Relaxed structures from a DFT study of the reaction C2H2(g) → C2H2* (addition to dangling bonds; one C atom bonds to each site) at the two atoms of one dimer (bare Si and bare Si) on otherwise H-covered 3C-SiC(001)-2×1

They can include metastable forms and reference structures, such as a clean host or a free molecule. Learned potentials proposed many of the starting structures, and made any amorphous part.

A slab (C48H30Si64), relaxed in r2SCAN+rVV10 with the first 48 atoms held:
142
Lattice="12.311 0 0 0 12.311 0 0 0 22.5" pbc="T T F"
H 1.539 1.739 6
H 4.617 1.739 6
H 7.694 1.739 6
H 10.772 1.739 6
H 1.539 4.416 6
H 4.617 4.416 6
H 7.694 4.416 6
H 10.772 4.416 6
H 1.539 7.895 6
H 4.617 7.895 6
H 7.694 7.895 6
H 10.772 7.895 6
H 1.539 10.572 6
H 4.617 10.572 6
H 7.694 10.572 6
H 10.772 10.572 6
Si 1.539 1.21 7.393
Si 4.617 1.21 7.393
Si 7.694 1.21 7.393
Si 10.772 1.21 7.393
Si 1.539 4.946 7.393
Si 4.617 4.946 7.393
Si 7.694 4.946 7.393
Si 10.772 4.946 7.393
Si 1.539 7.365 7.393
Si 4.617 7.365 7.393
Si 7.694 7.365 7.393
Si 10.772 7.365 7.393
Si 1.539 11.101 7.393
Si 4.617 11.101 7.393
Si 7.694 11.101 7.393
Si 10.772 11.101 7.393
C 0 1.539 8.399
C 3.078 1.539 8.399
C 6.156 1.539 8.399
C 9.233 1.539 8.399
C 0 4.617 8.399
C 3.078 4.617 8.399
C 6.156 4.617 8.399
C 9.233 4.617 8.399
C 0 7.694 8.399
C 3.078 7.694 8.399
C 6.156 7.694 8.399
C 9.233 7.694 8.399
C 0 10.772 8.399
C 3.078 10.772 8.399
C 6.156 10.772 8.399
C 9.233 10.772 8.399
Si 3.09 0 9.527
Si 6.142 0 9.527
Si 9.245 0 9.526
Si 12.299 0 9.527
Si 3.091 3.078 9.458
Si 6.143 3.078 9.458
Si 9.246 3.077 9.454
Si 12.302 3.077 9.456
Si 3.09 6.156 9.529
Si 6.135 6.156 9.527
Si 9.241 6.155 9.525
Si 12.301 6.156 9.524
Si 3.091 9.233 9.458
Si 6.143 9.233 9.458
Si 9.246 9.234 9.454
Si 12.302 9.234 9.456
C 1.54 3.079 10.535
C 7.702 3.075 10.532
C 1.54 9.232 10.535
C 7.702 9.236 10.532
C 1.539 0 10.576
C 4.615 0 10.627
C 7.695 0 10.573
C 10.771 0 10.628
C 4.616 3.08 10.591
C 10.773 3.075 10.582
C 1.538 6.156 10.575
C 4.613 6.156 10.634
C 7.689 6.156 10.574
C 10.77 6.156 10.624
C 4.616 9.231 10.591
C 10.773 9.236 10.582
Si 1.54 1.552 11.624
Si 7.693 1.55 11.623
Si 1.541 4.605 11.626
Si 7.648 4.602 11.62
Si 1.541 7.706 11.626
Si 7.648 7.709 11.62
Si 1.54 10.759 11.624
Si 7.693 10.761 11.623
Si 4.616 1.551 11.719
Si 10.771 1.551 11.718
Si 4.616 4.608 11.733
Si 10.782 4.601 11.704
Si 4.616 7.704 11.733
Si 10.782 7.71 11.704
Si 4.616 10.76 11.719
Si 10.771 10.76 11.718
C 0.019 1.545 12.758
C 3.057 1.546 12.761
C 6.176 1.541 12.757
C 9.212 1.547 12.759
C 0.017 4.607 12.751
C 3.049 4.616 12.774
C 6.174 4.602 12.764
C 9.231 4.6 12.763
C 0.017 7.704 12.751
C 3.049 7.695 12.774
C 6.174 7.709 12.764
C 9.231 7.711 12.763
C 0.019 10.766 12.758
C 3.057 10.765 12.761
C 6.176 10.77 12.757
C 9.212 10.764 12.759
Si 8.638 6.155 13.522
Si 0.348 0 13.789
Si 2.729 0 13.79
Si 6.502 0 13.787
Si 8.883 0 13.789
Si 0.346 3.077 13.803
Si 2.727 3.078 13.811
Si 6.485 3.077 13.806
Si 8.866 3.067 13.814
Si 0.312 6.156 13.781
Si 2.715 6.156 13.816
Si 0.346 9.234 13.803
Si 2.727 9.233 13.811
Si 6.485 9.234 13.806
Si 8.866 9.244 13.814
Si 6.319 6.155 14.001
H 11.805 6.155 15.033
H 3.436 0 15.096
H 5.794 0 15.093
H 9.596 0 15.092
H 11.948 0 15.093
H 3.437 3.073 15.114
H 5.783 3.073 15.113
H 9.598 3.068 15.104
H 11.932 3.082 15.099
H 3.385 6.156 15.138
H 3.437 9.238 15.114
H 5.783 9.238 15.113
H 9.598 9.243 15.104
H 11.932 9.23 15.099

A slab (C50H32Si64), relaxed in r2SCAN+rVV10 with the first 48 atoms held:
146
Lattice="12.311 0 0 0 12.311 0 0 0 22.5" pbc="T T F"
H 1.539 1.739 6
H 4.617 1.739 6
H 7.694 1.739 6
H 10.772 1.739 6
H 1.539 4.416 6
H 4.617 4.416 6
H 7.694 4.416 6
H 10.772 4.416 6
H 1.539 7.895 6
H 4.617 7.895 6
H 7.694 7.895 6
H 10.772 7.895 6
H 1.539 10.572 6
H 4.617 10.572 6
H 7.694 10.572 6
H 10.772 10.572 6
Si 1.539 1.21 7.393
Si 4.617 1.21 7.393
Si 7.694 1.21 7.393
Si 10.772 1.21 7.393
Si 1.539 4.946 7.393
Si 4.617 4.946 7.393
Si 7.694 4.946 7.393
Si 10.772 4.946 7.393
Si 1.539 7.365 7.393
Si 4.617 7.365 7.393
Si 7.694 7.365 7.393
Si 10.772 7.365 7.393
Si 1.539 11.101 7.393
Si 4.617 11.101 7.393
Si 7.694 11.101 7.393
Si 10.772 11.101 7.393
C 0 1.539 8.399
C 3.078 1.539 8.399
C 6.156 1.539 8.399
C 9.233 1.539 8.399
C 0 4.617 8.399
C 3.078 4.617 8.399
C 6.156 4.617 8.399
C 9.233 4.617 8.399
C 0 7.694 8.399
C 3.078 7.694 8.399
C 6.156 7.694 8.399
C 9.233 7.694 8.399
C 0 10.772 8.399
C 3.078 10.772 8.399
C 6.156 10.772 8.399
C 9.233 10.772 8.399
Si 3.09 0 9.526
Si 6.144 0 9.526
Si 9.245 0 9.526
Si 12.299 0 9.526
Si 3.089 3.076 9.453
Si 6.145 3.078 9.458
Si 9.243 3.078 9.458
Si 12.3 3.076 9.453
Si 3.091 6.156 9.524
Si 6.145 6.156 9.533
Si 9.244 6.156 9.533
Si 12.298 6.156 9.524
Si 3.089 9.235 9.453
Si 6.145 9.233 9.458
Si 9.243 9.233 9.458
Si 12.3 9.235 9.453
C 1.539 3.077 10.532
C 7.694 3.082 10.539
C 1.539 9.234 10.532
C 7.694 9.229 10.539
C 1.539 0 10.575
C 4.616 0 10.627
C 7.694 0 10.574
C 10.773 0 10.627
C 4.612 3.074 10.581
C 10.777 3.074 10.581
C 1.539 6.156 10.57
C 4.615 6.156 10.631
C 7.694 6.156 10.596
C 10.774 6.156 10.631
C 4.612 9.237 10.581
C 10.777 9.237 10.581
Si 1.539 1.552 11.621
Si 7.694 1.552 11.623
Si 1.539 4.604 11.617
Si 1.539 7.707 11.617
Si 1.539 10.759 11.621
Si 7.694 10.759 11.623
Si 4.617 1.55 11.716
Si 10.772 1.55 11.716
Si 4.602 4.594 11.711
Si 7.694 4.604 11.651
Si 10.786 4.594 11.711
Si 4.602 7.717 11.712
Si 7.694 7.707 11.651
Si 10.786 7.717 11.711
Si 4.617 10.761 11.716
Si 10.771 10.761 11.716
C 0.02 1.546 12.758
C 3.058 1.546 12.758
C 6.175 1.542 12.758
C 9.214 1.542 12.758
C 0.03 4.611 12.756
C 3.048 4.611 12.756
C 6.138 4.581 12.766
C 9.251 4.582 12.766
C 0.03 7.7 12.756
C 3.048 7.7 12.756
C 6.138 7.73 12.767
C 9.251 7.729 12.766
C 0.02 10.765 12.758
C 3.058 10.765 12.758
C 6.175 10.769 12.758
C 9.214 10.769 12.758
Si 6.551 6.155 13.692
Si 8.837 6.156 13.692
Si 0.348 0 13.788
Si 2.73 0 13.788
Si 6.503 0 13.787
Si 8.886 0 13.787
Si 0.349 3.078 13.802
Si 2.728 3.078 13.802
Si 6.503 3.063 13.815
Si 8.886 3.064 13.815
Si 0.335 6.156 13.787
Si 2.742 6.156 13.787
Si 0.349 9.233 13.803
Si 2.728 9.233 13.802
Si 6.503 9.248 13.815
Si 8.886 9.247 13.815
H 3.438 0 15.093
H 5.794 0 15.092
H 9.595 0 15.092
H 11.951 0 15.093
H 5.797 3.046 15.122
H 9.592 3.047 15.122
H 3.451 3.085 15.101
H 11.938 3.085 15.101
H 3.526 6.156 15.058
H 11.863 6.156 15.058
H 3.45 9.226 15.101
H 11.938 9.226 15.101
H 5.797 9.265 15.122
H 9.592 9.264 15.122
C 7.015 6.154 15.535
C 8.374 6.155 15.534
H 6.428 6.154 16.454
H 8.963 6.155 16.452

A slab (C50H32Si64), relaxed in r2SCAN+rVV10 with the first 48 atoms held:
146
Lattice="12.311 0 0 0 12.311 0 0 0 22.5" pbc="T T F"
H 1.539 1.739 6
H 4.617 1.739 6
H 7.694 1.739 6
H 10.772 1.739 6
H 1.539 4.416 6
H 4.617 4.416 6
H 7.694 4.416 6
H 10.772 4.416 6
H 1.539 7.895 6
H 4.617 7.895 6
H 7.694 7.895 6
H 10.772 7.895 6
H 1.539 10.572 6
H 4.617 10.572 6
H 7.694 10.572 6
H 10.772 10.572 6
Si 1.539 1.21 7.393
Si 4.617 1.21 7.393
Si 7.694 1.21 7.393
Si 10.772 1.21 7.393
Si 1.539 4.946 7.393
Si 4.617 4.946 7.393
Si 7.694 4.946 7.393
Si 10.772 4.946 7.393
Si 1.539 7.365 7.393
Si 4.617 7.365 7.393
Si 7.694 7.365 7.393
Si 10.772 7.365 7.393
Si 1.539 11.101 7.393
Si 4.617 11.101 7.393
Si 7.694 11.101 7.393
Si 10.772 11.101 7.393
C 0 1.539 8.399
C 3.078 1.539 8.399
C 6.156 1.539 8.399
C 9.233 1.539 8.399
C 0 4.617 8.399
C 3.078 4.617 8.399
C 6.156 4.617 8.399
C 9.233 4.617 8.399
C 0 7.694 8.399
C 3.078 7.694 8.399
C 6.156 7.694 8.399
C 9.233 7.694 8.399
C 0 10.772 8.399
C 3.078 10.772 8.399
C 6.156 10.772 8.399
C 9.233 10.772 8.399
Si 3.09 0 9.526
Si 6.144 0 9.526
Si 9.245 0 9.526
Si 12.299 0 9.526
Si 3.089 3.076 9.453
Si 6.145 3.078 9.458
Si 9.243 3.078 9.458
Si 12.3 3.076 9.453
Si 3.091 6.156 9.524
Si 6.145 6.156 9.533
Si 9.244 6.156 9.533
Si 12.298 6.156 9.524
Si 3.089 9.235 9.453
Si 6.145 9.232 9.458
Si 9.243 9.232 9.458
Si 12.3 9.235 9.453
C 1.539 3.077 10.531
C 7.694 3.082 10.539
C 1.539 9.234 10.532
C 7.694 9.229 10.539
C 1.539 0 10.575
C 4.616 0 10.627
C 7.694 0 10.574
C 10.773 0 10.627
C 4.612 3.074 10.581
C 10.777 3.074 10.581
C 1.539 6.156 10.57
C 4.615 6.156 10.631
C 7.694 6.156 10.596
C 10.774 6.155 10.631
C 4.612 9.237 10.581
C 10.777 9.237 10.581
Si 1.539 1.552 11.621
Si 7.694 1.552 11.623
Si 1.539 4.604 11.617
Si 1.539 7.707 11.617
Si 1.539 10.759 11.621
Si 7.694 10.759 11.623
Si 4.617 1.55 11.716
Si 10.772 1.55 11.716
Si 4.602 4.594 11.711
Si 7.694 4.604 11.651
Si 10.786 4.594 11.711
Si 4.602 7.717 11.711
Si 7.694 7.707 11.651
Si 10.787 7.717 11.711
Si 4.617 10.761 11.716
Si 10.771 10.761 11.716
C 0.02 1.546 12.758
C 3.058 1.546 12.758
C 6.175 1.542 12.758
C 9.214 1.542 12.758
C 0.03 4.611 12.756
C 3.048 4.611 12.756
C 6.138 4.581 12.766
C 9.251 4.582 12.766
C 0.03 7.7 12.756
C 3.048 7.7 12.756
C 6.138 7.73 12.766
C 9.251 7.729 12.767
C 0.02 10.765 12.758
C 3.058 10.765 12.758
C 6.175 10.769 12.758
C 9.214 10.769 12.758
Si 6.551 6.156 13.692
Si 8.837 6.155 13.692
Si 0.348 0 13.788
Si 2.73 0 13.788
Si 6.503 0 13.787
Si 8.886 0 13.787
Si 0.349 3.078 13.802
Si 2.729 3.078 13.802
Si 6.503 3.064 13.815
Si 8.886 3.064 13.815
Si 0.335 6.155 13.787
Si 2.742 6.156 13.787
Si 0.349 9.233 13.802
Si 2.728 9.233 13.803
Si 6.503 9.248 13.815
Si 8.886 9.247 13.815
H 3.438 0 15.093
H 5.794 0 15.092
H 9.595 0 15.092
H 11.951 0 15.093
H 5.797 3.047 15.122
H 9.593 3.047 15.122
H 3.451 3.085 15.101
H 11.938 3.085 15.101
H 3.526 6.156 15.058
H 11.862 6.155 15.058
H 3.451 9.226 15.101
H 11.938 9.226 15.101
H 5.797 9.265 15.122
H 9.592 9.265 15.122
C 7.014 6.157 15.535
C 8.373 6.156 15.535
H 6.427 6.157 16.453
H 8.962 6.157 16.453
